Relaxed point defects in Te2O5 (P21)

Each is one defect in a periodic cell, named by the atoms that it adds and removes. Nearby atoms may have rearranged, and its site needn't be the most stable one. Unless it was free, the lattice is the bulk crystal's, which may come from another functional.

One Te vacancy (O40Te15, charge +2, atomic moments summing to 1.7 μB), loosely relaxed in r2SCAN:
55
Lattice="0 -9.4597 0 2.7652 -4.7298 -8.0822 10.776 0 -0.9858" pbc="T T T"
Te 12.213 -6.781 -8.823
Te 6.737 -6.701 -8.363
Te 6.678 -11.41 -8.264
O 10.936 -10.357 -8.102
O 10.9 -5.588 -8.052
O 8.192 -5.438 -7.896
O 8.2 -10.275 -7.786
O 5.507 -10.138 -7.553
O 5.493 -5.415 -7.632
O 12.974 -12.567 -7.484
O 2.799 -10.167 -7.385
O 2.833 -5.56 -7.356
O 9.586 -12.88 -7.099
O 9.625 -8.256 -7.054
O 12.371 -7.616 -7.144
O 3.607 -12.603 -6.709
O 6.875 -12.38 -6.713
O 6.948 -7.529 -6.726
O 4.199 -8.16 -6.586
Te 8.404 -8.522 -5.591
Te 8.422 -3.847 -5.588
Te 3.028 -8.679 -5.171
O 8.843 -6.851 -4.879
O 8.701 -11.639 -4.796
O 10.071 -9.26 -4.675
O 10.151 -4.47 -4.745
O 4.811 -9.73 -4.467
O 4.641 -4.709 -4.473
O 3.548 -4.186 -4.339
O 3.56 -7.294 -4.021
Te 10.588 -6.146 -3.987
Te 10.471 -10.923 -3.898
Te 5.367 -11.024 -3.278
Te 5.286 -6.76 -3.015
O 9.313 -5.778 -2.566
O 6.635 -9.871 -2.404
O 9.277 -1.132 -2.429
O 6.547 -5.318 -2.303
O 3.947 -1.162 -2.061
O 10.645 -7.857 -1.992
O 1.192 -9.986 -1.875
O 3.971 -5.884 -1.949
O 1.23 -5.229 -1.836
O 10.682 -3.146 -1.761
O 8.019 -7.93 -1.443
O 8.011 -3.201 -1.402
O 5.305 -7.863 -1.303
O 5.34 -3.115 -1.207
O 2.593 -3.103 -0.974
O 2.54 -7.81 -0.897
Te 9.475 -6.712 -0.923
Te 6.818 -9.149 -0.632
Te 6.733 -4.418 -0.649
Te 1.234 -9.089 -0.242
Te 1.331 -4.319 -0.219

One Te vacancy (O40Te15, charge +4), loosely relaxed in r2SCAN:
55
Lattice="0 -9.4597 0 2.7652 -4.7298 -8.0822 10.776 0 -0.9858" pbc="T T T"
Te 12.292 -6.779 -8.89
Te 9.65 -13.92 -8.687
Te 6.863 -6.821 -8.449
Te 6.794 -11.487 -8.327
O 10.961 -10.376 -8.115
O 11.039 -5.575 -8.052
O 8.279 -5.532 -7.903
O 8.25 -10.286 -7.848
O 5.58 -5.555 -7.717
O 5.527 -10.311 -7.596
O 2.982 -5.518 -7.397
O 2.833 -10.242 -7.34
O 12.478 -7.529 -7.175
O 9.621 -12.937 -7.065
O 9.672 -8.268 -7.121
O 12.614 -12.383 -7.006
O 6.925 -12.461 -6.763
O 7.009 -7.622 -6.795
O 4.327 -8.235 -6.657
O 3.089 -12.607 -5.849
Te 8.434 -8.596 -5.683
Te 8.389 -3.951 -5.631
Te 3.154 -8.407 -5.173
O 8.879 -6.939 -4.914
O 8.651 -11.751 -4.774
O 10.101 -9.386 -4.804
O 10.143 -4.555 -4.76
O 3.808 -6.827 -4.392
O 3.039 -3.725 -4.216
O 4.993 -9.188 -4.133
Te 10.595 -6.232 -4.063
Te 10.425 -11.055 -4.036
O 1.882 -3.673 -3.9
Te 5.441 -10.813 -3.348
Te 5.422 -6.8 -3.106
O 9.361 -5.908 -2.601
O 9.403 -1.123 -2.479
O 6.616 -5.325 -2.376
O 6.829 -10.019 -2.33
O 1.263 -10.033 -2.123
O 4.018 -1.178 -2.088
O 4.038 -6.022 -2.023
O 1.24 -5.346 -1.85
O 10.783 -3.173 -1.769
O 10.847 -7.884 -1.634
O 8.151 -7.982 -1.395
O 8.129 -3.239 -1.431
O 5.444 -7.925 -1.316
O 5.434 -3.155 -1.328
O 2.651 -7.942 -0.973
O 2.709 -3.235 -1.041
Te 9.497 -6.696 -0.921
Te 6.795 -4.422 -0.716
Te 1.408 -9.301 -0.465
Te 1.407 -4.412 -0.256

One Te vacancy (O40Te15, charge -2), loosely relaxed in r2SCAN:
55
Lattice="0 -9.4597 0 2.7652 -4.7298 -8.0822 10.776 0 -0.9858" pbc="T T T"
Te 12.19 -6.876 -8.859
Te 6.824 -11.561 -8.373
Te 6.82 -6.813 -8.336
O 10.967 -10.463 -8.099
O 10.911 -5.639 -8.138
O 8.246 -10.351 -7.754
O 8.224 -5.573 -7.783
O 5.543 -10.353 -7.562
O 5.518 -5.547 -7.565
O 12.979 -12.748 -7.496
O 2.813 -10.335 -7.398
O 2.861 -5.692 -7.419
O 12.329 -7.737 -7.244
O 9.667 -13.031 -7.115
O 9.664 -8.348 -7.057
O 3.607 -12.792 -6.653
O 6.944 -12.449 -6.718
O 6.975 -7.649 -6.665
O 4.194 -8.38 -6.478
Te 8.452 -3.923 -5.67
Te 8.449 -8.642 -5.606
O 8.832 -11.735 -4.876
Te 3.032 -8.59 -4.916
O 8.915 -7 -4.858
O 10.211 -4.596 -4.758
O 10.176 -9.409 -4.735
O 3.256 -10.86 -4.548
O 3.299 -6.761 -4.37
O 4.773 -8.95 -3.968
Te 10.66 -6.227 -3.96
O 4.482 -4.214 -4.009
Te 10.575 -11.053 -3.921
Te 4.865 -10.864 -3.62
Te 4.949 -5.902 -3.597
O 9.361 -5.898 -2.567
O 9.334 -1.26 -2.503
O 6.557 -10.102 -2.336
O 6.591 -5.36 -2.289
O 10.705 -7.965 -1.986
O 1.233 -10.076 -1.869
O 3.926 -5.882 -1.914
O 3.888 -1.221 -1.94
O 1.25 -5.317 -1.801
O 10.729 -3.269 -1.738
O 8.084 -8.032 -1.458
O 8.032 -3.309 -1.447
O 5.331 -7.968 -1.201
O 5.332 -3.247 -1.135
O 2.595 -7.957 -0.896
Te 9.486 -6.846 -0.915
O 2.615 -3.217 -0.846
Te 6.742 -9.226 -0.739
Te 6.754 -4.506 -0.674
Te 1.288 -9.208 -0.217
Te 1.362 -4.466 -0.126

One Te vacancy (O40Te15, charge -4), loosely relaxed in r2SCAN:
55
Lattice="0 -9.4597 0 2.7652 -4.7298 -8.0822 10.776 0 -0.9858" pbc="T T T"
Te 12.23 -6.853 -8.87
Te 12.201 -11.667 -8.811
Te 6.832 -11.592 -8.434
Te 6.832 -6.871 -8.379
O 10.872 -10.396 -8.172
Te 4.109 -9.25 -8.181
O 10.902 -5.661 -8.188
Te 4.151 -13.884 -8.143
O 8.229 -10.319 -7.852
O 8.226 -5.603 -7.859
O 5.541 -10.409 -7.584
O 5.588 -5.682 -7.606
O 2.851 -5.665 -7.381
O 2.801 -10.343 -7.349
O 12.327 -7.753 -7.271
O 12.284 -12.505 -7.248
O 9.663 -13.096 -7.146
O 9.654 -8.324 -7.093
O 7.047 -12.413 -6.756
O 7.021 -7.733 -6.709
O 4.337 -13.04 -6.587
O 4.212 -8.389 -6.462
Te 8.463 -8.702 -5.654
Te 8.488 -3.926 -5.686
O 8.949 -11.762 -4.899
Te 3.038 -8.526 -4.893
O 10.253 -9.405 -4.751
O 8.836 -7.087 -4.801
O 10.172 -4.709 -4.719
O 3.202 -10.733 -4.572
O 3.271 -6.651 -4.406
Te 10.695 -11.007 -3.88
O 4.761 -8.897 -3.949
Te 10.587 -6.322 -3.841
O 4.161 -3.953 -3.758
Te 4.83 -10.859 -3.677
Te 4.827 -5.628 -3.669
O 9.373 -1.26 -2.53
O 6.531 -10.148 -2.381
O 9.335 -5.97 -2.449
O 6.547 -5.231 -2.415
O 3.934 -5.866 -1.953
O 3.866 -1.303 -2.007
O 1.249 -10.041 -1.759
O 10.742 -7.965 -1.793
O 1.221 -5.363 -1.782
O 10.764 -3.267 -1.735
O 8.019 -8.031 -1.562
O 8.057 -3.27 -1.487
O 5.374 -7.955 -1.249
O 5.358 -3.235 -1.196
O 2.717 -8.029 -1.04
O 2.637 -3.318 -0.852
Te 6.754 -9.237 -0.801
Te 6.773 -4.482 -0.74

One Te vacancy (O40Te15, charge +3, atomic moments summing to 0.8 μB), loosely relaxed in r2SCAN:
55
Lattice="0 -9.4597 0 2.7652 -4.7298 -8.0822 10.776 0 -0.9858" pbc="T T T"
Te 12.228 -6.776 -8.852
Te 6.785 -6.72 -8.386
Te 6.712 -11.404 -8.26
O 10.94 -10.379 -8.113
O 10.91 -5.579 -8.108
O 8.202 -5.424 -7.929
O 8.206 -10.253 -7.788
O 5.497 -5.459 -7.643
O 5.486 -10.197 -7.535
O 2.792 -10.177 -7.399
O 2.836 -5.479 -7.369
O 9.61 -12.879 -7.15
O 12.407 -7.555 -7.155
O 9.66 -8.261 -7.077
O 6.904 -12.407 -6.73
O 6.981 -7.528 -6.742
O 4.214 -8.182 -6.585
O 3.572 -12.724 -6.437
O 2.334 -12.353 -6.243
Te 8.439 -8.51 -5.613
Te 8.454 -3.87 -5.642
Te 3.025 -8.696 -5.178
O 8.916 -6.832 -4.935
O 8.718 -11.659 -4.834
O 10.211 -4.462 -4.798
O 10.088 -9.281 -4.708
O 4.747 -9.816 -4.534
O 4.09 -4.536 -4.261
Te 10.464 -10.965 -3.965
O 3.567 -7.337 -3.996
Te 10.639 -6.13 -4.046
O 2.997 -4.176 -3.839
Te 5.369 -11.041 -3.305
Te 5.257 -6.716 -3.04
O 9.341 -5.8 -2.623
O 6.624 -9.842 -2.464
O 9.311 -1.144 -2.466
O 6.549 -5.312 -2.319
O 3.959 -1.177 -2.075
O 1.219 -9.988 -1.958
O 10.702 -7.863 -1.893
O 3.946 -5.88 -1.934
O 1.236 -5.246 -1.828
O 10.738 -3.118 -1.761
O 8.071 -7.943 -1.486
O 8.06 -3.235 -1.422
O 5.337 -7.826 -1.339
O 5.382 -3.105 -1.233
Te 9.464 -6.684 -0.975
O 2.649 -3.142 -0.976
O 2.558 -7.831 -0.884
Te 6.821 -9.145 -0.688
Te 6.744 -4.411 -0.669
Te 1.292 -9.156 -0.324
Te 1.362 -4.324 -0.222

One Te vacancy (O40Te15, charge +1, atomic moments summing to 0.8 μB), loosely relaxed in r2SCAN:
55
Lattice="0 -9.4597 0 2.7652 -4.7298 -8.0822 10.776 0 -0.9858" pbc="T T T"
Te 12.177 -6.78 -8.857
Te 6.754 -6.721 -8.376
Te 6.734 -11.464 -8.317
O 10.943 -10.369 -8.086
O 10.843 -5.582 -8.143
O 8.169 -5.448 -7.9
O 8.194 -10.262 -7.792
O 5.517 -10.204 -7.598
O 5.485 -5.456 -7.623
O 2.809 -10.193 -7.376
O 2.807 -5.576 -7.378
O 12.332 -7.616 -7.187
O 9.597 -12.913 -7.105
O 9.623 -8.262 -7.06
O 6.892 -12.374 -6.709
O 6.951 -7.55 -6.729
O 3.606 -12.676 -6.647
O 4.192 -8.195 -6.581
O 2.21 -12.598 -6.452
Te 8.402 -8.542 -5.603
Te 8.411 -3.851 -5.621
Te 2.976 -8.686 -5.188
O 8.83 -6.879 -4.868
O 8.73 -11.645 -4.833
O 10.088 -9.285 -4.704
O 10.149 -4.487 -4.743
O 4.662 -9.833 -4.529
O 4.876 -4.565 -4.232
O 3.464 -7.219 -4.12
Te 10.581 -6.147 -3.987
Te 10.489 -10.943 -3.92
O 3.944 -3.775 -3.74
Te 5.321 -11.081 -3.333
Te 5.15 -6.46 -3.254
O 9.326 -5.806 -2.547
O 9.271 -1.155 -2.477
O 6.555 -9.843 -2.438
O 6.564 -5.313 -2.3
O 3.932 -1.209 -2.073
O 10.664 -7.875 -1.97
O 3.912 -5.845 -1.957
O 1.186 -9.995 -1.871
O 1.214 -5.246 -1.842
O 10.687 -3.161 -1.753
O 8.041 -7.931 -1.447
O 8.015 -3.235 -1.425
O 5.306 -7.823 -1.278
O 5.35 -3.128 -1.207
O 2.6 -3.128 -0.957
O 2.557 -7.856 -0.899
Te 9.479 -6.745 -0.902
Te 6.741 -9.103 -0.698
Te 6.737 -4.435 -0.655
Te 1.238 -9.114 -0.229
Te 1.345 -4.349 -0.216

One Te vacancy (O40Te15, charge -1, atomic moments summing to 0.8 μB), loosely relaxed in r2SCAN:
55
Lattice="0 -9.4597 0 2.7652 -4.7298 -8.0822 10.776 0 -0.9858" pbc="T T T"
Te 12.213 -6.909 -8.859
Te 6.824 -11.588 -8.38
Te 6.812 -6.838 -8.341
O 10.95 -10.504 -8.115
O 10.903 -5.697 -8.138
O 8.245 -10.372 -7.762
O 8.222 -5.597 -7.801
O 5.542 -10.373 -7.578
O 5.515 -5.576 -7.567
O 2.825 -10.33 -7.416
O 2.859 -5.728 -7.382
O 12.359 -7.829 -7.22
O 9.668 -13.064 -7.107
O 9.667 -8.371 -7.038
O 6.948 -12.464 -6.724
O 6.977 -7.675 -6.676
O 3.61 -12.815 -6.619
O 4.258 -8.339 -6.55
O 2.215 -12.733 -6.464
Te 8.445 -3.947 -5.658
Te 8.433 -8.667 -5.594
Te 3.136 -8.483 -5.008
O 8.821 -11.754 -4.868
O 8.878 -7.016 -4.853
O 10.19 -4.623 -4.756
O 10.157 -9.416 -4.715
O 3.15 -10.546 -4.553
O 3.262 -6.701 -4.396
O 4.856 -8.831 -3.994
Te 10.627 -6.266 -3.98
Te 10.561 -11.067 -3.922
O 4.434 -4.076 -3.912
Te 4.886 -10.709 -3.562
Te 4.965 -5.758 -3.561
O 9.349 -5.934 -2.564
O 9.324 -1.29 -2.491
O 6.524 -10.122 -2.358
O 6.584 -5.337 -2.299
O 10.704 -7.995 -1.967
O 3.921 -5.889 -1.912
O 3.863 -1.191 -1.942
O 1.215 -10.099 -1.849
O 1.245 -5.34 -1.849
O 10.74 -3.287 -1.748
O 8.091 -8.083 -1.454
O 8.06 -3.351 -1.415
O 5.344 -7.992 -1.205
O 5.349 -3.242 -1.139
O 2.599 -7.982 -0.9
Te 9.501 -6.868 -0.91
O 2.632 -3.24 -0.9
Te 6.746 -9.249 -0.724
Te 6.752 -4.519 -0.65
Te 1.285 -9.223 -0.206
Te 1.381 -4.498 -0.182

One Te vacancy (O40Te15, charge -3, atomic moments summing to 0.9 μB), loosely relaxed in r2SCAN:
55
Lattice="0 -9.4597 0 2.7652 -4.7298 -8.0822 10.776 0 -0.9858" pbc="T T T"
Te 12.236 -11.642 -8.906
Te 12.216 -6.872 -8.859
Te 6.827 -11.588 -8.416
Te 6.825 -6.842 -8.359
Te 4.116 -9.232 -8.187
O 10.893 -5.672 -8.165
O 10.909 -10.47 -8.127
O 8.23 -10.348 -7.799
O 8.215 -5.577 -7.825
O 5.536 -10.4 -7.579
O 5.546 -5.61 -7.593
O 12.58 -12.637 -7.388
O 2.796 -10.343 -7.38
O 2.849 -5.665 -7.41
O 12.338 -7.742 -7.247
O 9.681 -13.067 -7.133
O 9.668 -8.365 -7.055
O 6.979 -12.46 -6.754
O 4.045 -12.923 -6.653
O 6.998 -7.68 -6.683
O 4.208 -8.397 -6.461
Te 8.476 -3.923 -5.685
Te 8.446 -8.659 -5.616
O 8.88 -11.734 -4.911
Te 3.049 -8.532 -4.884
O 8.876 -7.019 -4.845
O 10.191 -9.389 -4.709
O 10.183 -4.631 -4.717
O 3.24 -10.751 -4.578
O 3.31 -6.66 -4.416
Te 10.623 -11.027 -3.903
O 4.774 -8.9 -3.939
Te 10.621 -6.265 -3.898
O 4.284 -4.014 -3.814
Te 4.856 -10.852 -3.656
Te 4.885 -5.706 -3.637
O 9.343 -5.945 -2.506
O 9.34 -1.284 -2.517
O 6.541 -10.137 -2.36
O 6.564 -5.293 -2.343
O 3.875 -1.283 -1.985
O 10.73 -7.966 -1.909
O 3.925 -5.882 -1.941
O 1.237 -10.076 -1.817
O 1.235 -5.341 -1.789
O 10.758 -3.267 -1.73
O 8.05 -8.039 -1.526
O 8.063 -3.322 -1.446
O 5.366 -7.959 -1.231
O 5.361 -3.241 -1.142
O 2.674 -8.021 -0.997
Te 6.753 -9.236 -0.776
O 2.634 -3.279 -0.839
Te 6.77 -4.512 -0.688
Te 1.331 -9.177 -0.152

One O vacancy (O39Te16, charge +2), loosely relaxed in r2SCAN:
55
Lattice="0 -9.4597 0 2.7652 -4.7298 -8.0822 10.776 0 -0.9858" pbc="T T T"
Te 12.14 -6.854 -8.886
Te 12.222 -11.523 -8.828
Te 6.827 -11.517 -8.36
Te 6.803 -6.817 -8.396
O 10.93 -10.311 -8.094
O 10.938 -5.574 -8.092
O 8.232 -5.559 -7.879
O 8.232 -10.286 -7.822
O 5.55 -5.559 -7.663
O 5.535 -10.317 -7.609
O 2.845 -10.287 -7.29
O 2.846 -5.554 -7.273
O 12.426 -12.421 -7.15
O 12.307 -7.653 -7.21
O 9.604 -8.247 -7.093
O 9.612 -12.982 -7.008
O 6.948 -12.407 -6.735
O 6.951 -7.635 -6.74
O 4.194 -13.09 -6.58
O 4.211 -8.237 -6.602
Te 8.394 -8.6 -5.634
Te 8.375 -3.905 -5.578
Te 2.843 -4.474 -5.513
Te 2.992 -8.6 -5.177
O 8.777 -6.956 -4.822
O 8.709 -11.716 -4.738
O 10.117 -9.348 -4.738
O 10.103 -4.592 -4.687
O 3.37 -6.914 -4.426
O 4.758 -9.406 -4.288
O 4.502 -4.548 -4.249
Te 10.481 -11 -3.945
Te 10.504 -6.254 -3.915
Te 5.116 -6.156 -3.437
Te 5.343 -10.881 -3.326
O 6.685 -9.954 -2.355
O 9.326 -5.911 -2.439
O 6.572 -5.248 -2.375
O 9.362 -1.124 -2.426
O 3.94 -1.209 -2.057
O 3.937 -5.883 -1.973
O 1.208 -10.047 -1.864
O 1.19 -5.304 -1.835
O 10.731 -7.936 -1.709
O 10.709 -3.187 -1.709
O 7.985 -3.218 -1.485
O 8.05 -7.952 -1.38
O 5.349 -3.176 -1.264
O 5.366 -7.914 -1.237
O 2.669 -7.908 -1.017
O 2.626 -3.214 -0.971
Te 6.74 -4.443 -0.685
Te 6.76 -9.121 -0.619
Te 1.437 -9.117 -0.288
Te 1.373 -4.441 -0.202

One O vacancy (O39Te16, charge -2), loosely relaxed in r2SCAN:
55
Lattice="0 -9.4597 0 2.7652 -4.7298 -8.0822 10.776 0 -0.9858" pbc="T T T"
Te 12.168 -11.501 -8.893
Te 12.193 -6.77 -8.924
Te 6.813 -11.529 -8.319
Te 6.86 -6.884 -8.259
O 10.857 -10.251 -8.236
O 10.988 -5.505 -8.118
O 8.164 -10.336 -7.73
O 8.29 -5.404 -7.666
O 5.469 -10.353 -7.594
O 5.557 -5.603 -7.631
O 2.87 -5.586 -7.355
O 2.795 -10.281 -7.341
O 12.292 -7.636 -7.263
O 12.334 -12.338 -7.235
O 9.659 -12.866 -7.057
O 9.482 -8.207 -7.059
O 6.935 -12.447 -6.685
O 4.231 -13.014 -6.604
O 4.147 -8.252 -6.61
O 6.861 -7.516 -6.374
Te 8.439 -3.962 -5.671
Te 8.328 -8.635 -5.63
Te 2.923 -8.585 -5.169
Te 3.022 -3.896 -5.162
O 10.231 -9.437 -4.856
O 10.219 -4.774 -4.876
O 8.82 -11.82 -4.736
O 8.787 -7.09 -4.643
O 3.396 -11.707 -4.373
O 4.741 -9.292 -4.292
O 3.239 -6.97 -4.312
O 4.718 -4.624 -4.227
Te 10.561 -11.027 -3.973
Te 10.554 -6.37 -3.95
Te 5.101 -10.907 -3.428
Te 5.172 -6.292 -3.445
O 6.678 -5.474 -2.564
O 9.39 -5.871 -2.5
O 9.404 -1.078 -2.515
O 6.586 -10.038 -2.262
O 3.923 -1.139 -2.029
O 1.241 -10.004 -1.884
O 4.009 -5.871 -1.945
O 1.2 -5.343 -1.864
O 10.694 -3.206 -1.769
O 10.725 -7.926 -1.719
O 8.023 -7.936 -1.472
O 8.042 -3.111 -1.512
O 5.342 -7.912 -1.208
O 2.653 -7.943 -0.949
O 2.584 -3.271 -0.92
Te 6.652 -4.38 -0.841
Te 6.759 -9.125 -0.64
Te 1.386 -9.189 -0.225
Te 1.32 -4.454 -0.223

One O vacancy (O39Te16, charge -4), loosely relaxed in r2SCAN:
55
Lattice="0 -9.4597 0 2.7652 -4.7298 -8.0822 10.776 0 -0.9858" pbc="T T T"
Te 12.237 -6.733 -8.837
Te 6.812 -11.512 -8.325
O 10.828 -10.218 -8.248
Te 6.935 -6.958 -8.164
O 10.992 -5.445 -8.12
O 8.157 -10.296 -7.75
O 8.326 -5.458 -7.72
O 5.468 -10.339 -7.569
O 5.7 -5.643 -7.608
O 12.3 -12.29 -7.307
O 2.762 -10.255 -7.342
O 12.203 -7.756 -7.235
O 2.802 -5.671 -7.086
O 9.611 -12.871 -7.046
O 9.434 -8.196 -7.026
O 4.217 -12.97 -6.652
O 6.935 -12.419 -6.694
O 4.13 -8.284 -6.525
O 6.901 -7.547 -6.264
Te 8.347 -8.758 -5.575
Te 8.414 -3.993 -5.625
Te 3.003 -3.849 -5.281
Te 2.854 -8.609 -5.112
O 10.203 -9.617 -5.043
O 10.167 -4.875 -4.934
O 8.723 -2.457 -4.637
O 8.804 -7.296 -4.47
O 3.415 -11.668 -4.419
O 4.693 -4.635 -4.283
O 4.684 -9.268 -4.182
O 3.165 -6.994 -4.25
Te 10.72 -11.066 -3.99
Te 10.539 -6.4 -3.858
Te 5.138 -6.261 -3.45
Te 5.102 -10.93 -3.449
O 6.64 -5.4 -2.593
O 9.313 -5.692 -2.54
O 9.62 -1.034 -2.46
O 1.402 -9.983 -2.43
O 6.605 -10.009 -2.293
O 4.004 -1.293 -1.976
O 10.606 -7.733 -1.886
O 4.028 -5.793 -1.938
O 1.179 -5.284 -1.838
O 10.726 -3.177 -1.697
O 7.958 -7.877 -1.486
O 8.053 -3.026 -1.476
O 5.343 -7.895 -1.214
O 2.717 -7.89 -1.002
Te 9.367 -6.711 -0.889
Te 6.66 -4.325 -0.838
O 2.58 -3.258 -0.847
Te 6.751 -9.111 -0.652
Te 1.472 -9.281 -0.357
Te 1.314 -4.439 -0.168

One O vacancy (O39Te16, charge -1, atomic moments summing to 0.9 μB), loosely relaxed in r2SCAN:
55
Lattice="0 -9.4597 0 2.7652 -4.7298 -8.0822 10.776 0 -0.9858" pbc="T T T"
Te 12.186 -11.516 -8.89
Te 12.191 -6.769 -8.899
Te 6.795 -11.541 -8.336
Te 6.881 -6.901 -8.326
O 10.895 -10.267 -8.171
O 10.979 -5.5 -8.125
O 8.177 -10.328 -7.76
O 5.581 -5.625 -7.668
O 8.277 -5.456 -7.738
O 5.478 -10.349 -7.601
O 2.872 -5.591 -7.352
O 2.806 -10.286 -7.335
O 12.335 -12.361 -7.237
O 12.307 -7.626 -7.236
O 9.632 -12.899 -7.074
O 9.545 -8.23 -7.011
O 6.94 -12.427 -6.697
O 4.245 -13.032 -6.615
O 4.167 -8.249 -6.614
O 6.901 -7.558 -6.475
Te 8.427 -3.97 -5.669
Te 8.326 -8.651 -5.596
Te 2.962 -8.574 -5.161
Te 3.024 -3.868 -5.169
O 10.19 -4.764 -4.861
O 10.182 -9.448 -4.832
O 8.798 -11.832 -4.738
O 8.765 -7.088 -4.651
O 3.424 -11.66 -4.425
O 4.758 -9.26 -4.275
O 3.322 -6.938 -4.327
O 4.723 -4.583 -4.206
Te 10.542 -11.045 -3.959
Te 10.542 -6.357 -3.936
Te 5.13 -10.903 -3.472
Te 5.132 -6.247 -3.426
O 9.364 -5.872 -2.49
O 9.374 -1.114 -2.505
O 6.602 -5.325 -2.435
O 6.597 -10.023 -2.303
O 3.949 -1.178 -2.048
O 1.225 -10.023 -1.891
O 3.963 -5.863 -1.944
O 1.184 -5.334 -1.865
O 10.674 -3.215 -1.756
O 10.723 -7.938 -1.725
O 8.005 -7.909 -1.471
O 7.995 -3.121 -1.462
O 5.331 -7.904 -1.229
O 2.644 -7.954 -0.967
O 2.589 -3.271 -0.944
Te 6.751 -9.129 -0.671
Te 6.702 -4.404 -0.713
Te 1.393 -9.21 -0.232
Te 1.323 -4.453 -0.222

One interstitial Te atom (O40Te17, charge +2), loosely relaxed in r2SCAN:
57
Lattice="0 -9.4597 0 2.7652 -4.7298 -8.0822 10.776 0 -0.9858" pbc="T T T"
O 10.956 -10.203 -8.292
Te 4.12 -13.818 -8.203
Te 6.734 -6.738 -8.05
O 10.97 -5.493 -8.126
O 8.257 -10.237 -7.998
O 5.582 -10.157 -7.785
O 8.292 -5.392 -7.72
O 2.878 -10.324 -7.497
O 5.509 -5.397 -7.405
O 12.302 -12.233 -7.266
O 12.312 -7.694 -7.34
O 2.854 -5.581 -7.324
O 9.66 -12.804 -7.177
O 9.526 -8.193 -7.233
O 7.019 -12.16 -6.73
O 4.113 -12.836 -6.544
O 4.208 -8.577 -6.428
O 6.724 -8.351 -5.653
Te 8.563 -3.854 -5.69
Te 5.618 -9.815 -5.645
Te 8.892 -8.994 -5.588
Te 2.874 -3.808 -5.129
Te 2.694 -8.5 -5.007
O 10.23 -4.818 -5.021
O 10.709 -9.498 -4.891
O 9.106 -11.748 -4.813
O 8.982 -7.293 -4.818
O 3.239 -6.867 -4.378
O 4.645 -4.503 -4.231
O 3.23 -11.723 -4.119
O 4.526 -9.369 -4.067
Te 10.618 -6.369 -4.041
Te 10.846 -11.097 -3.835
Te 5.126 -6.155 -3.522
Te 5.056 -1.84 -3.016
O 9.4 -5.901 -2.625
O 9.47 -1.08 -2.57
O 6.635 -5.273 -2.519
O 6.552 -10.108 -2.294
O 1.238 -5.187 -2.06
O 3.944 -5.87 -2.041
O 1.335 -9.99 -1.755
O 10.695 -7.957 -1.777
O 10.61 -3.196 -1.771
O 3.888 -1.151 -1.712
O 8.001 -7.928 -1.558
O 7.98 -3.072 -1.568
O 5.334 -7.938 -1.351
O 5.312 -3.178 -1.417
O 2.598 -7.838 -0.914
Te 9.405 -6.787 -0.905
Te 6.761 -4.378 -0.871
O 2.423 -3.049 -0.858
Te 9.401 -1.967 -0.863
Te 6.756 -9.119 -0.704
Te 4.124 -6.815 -0.394
Te 1.253 -4.41 -0.402

One interstitial Te atom (O40Te17, charge +4), loosely relaxed in r2SCAN:
57
Lattice="0 -9.4597 0 2.7652 -4.7298 -8.0822 10.776 0 -0.9858" pbc="T T T"
Te 12.157 -11.608 -8.866
Te 12.141 -6.717 -8.839
Te 9.512 -13.85 -8.618
Te 6.783 -6.75 -8.248
O 11.033 -10.246 -8.103
O 10.955 -5.487 -7.979
O 8.258 -10.345 -7.922
O 5.562 -10.226 -7.862
O 8.24 -5.542 -7.713
O 5.524 -5.472 -7.595
O 3.046 -10.502 -7.3
O 2.874 -5.563 -7.319
O 12.291 -12.513 -7.241
O 12.308 -7.597 -7.171
O 9.563 -8.268 -7.051
O 9.488 -12.864 -6.992
O 6.772 -12.231 -6.799
O 4.124 -13.009 -6.679
O 6.882 -7.645 -6.639
O 4.223 -8.49 -6.545
Te 4.721 -11.079 -5.997
Te 8.384 -8.659 -5.578
Te 8.316 -3.899 -5.538
Te 2.911 -4.136 -5.222
Te 2.891 -8.442 -5.103
O 8.603 -11.707 -4.701
O 10.107 -9.362 -4.744
O 8.718 -7.013 -4.724
O 9.974 -4.605 -4.701
O 3.434 -11.826 -4.62
O 3.539 -6.853 -4.471
O 4.761 -4.563 -4.366
O 4.842 -9.708 -4.295
Te 10.429 -11.026 -3.955
Te 10.448 -6.269 -3.945
Te 5.304 -6.153 -3.52
Te 5.394 -1.653 -3.021
O 9.386 -5.859 -2.393
O 6.639 -5.144 -2.396
O 9.337 -1.093 -2.433
O 6.712 -10.032 -2.204
O 4.014 -5.894 -2.116
O 1.221 -10.114 -1.951
O 1.167 -5.182 -1.957
O 3.981 -1.12 -1.888
O 10.657 -7.997 -1.797
O 10.601 -3.207 -1.671
O 7.918 -7.895 -1.412
O 7.959 -3.1 -1.386
O 5.309 -8.041 -1.289
O 5.313 -3.131 -1.173
O 2.564 -7.873 -1.059
O 2.58 -3.068 -0.947
Te 6.779 -4.428 -0.663
Te 4.097 -6.828 -0.47
Te 1.355 -9.192 -0.364
Te 1.321 -4.311 -0.344
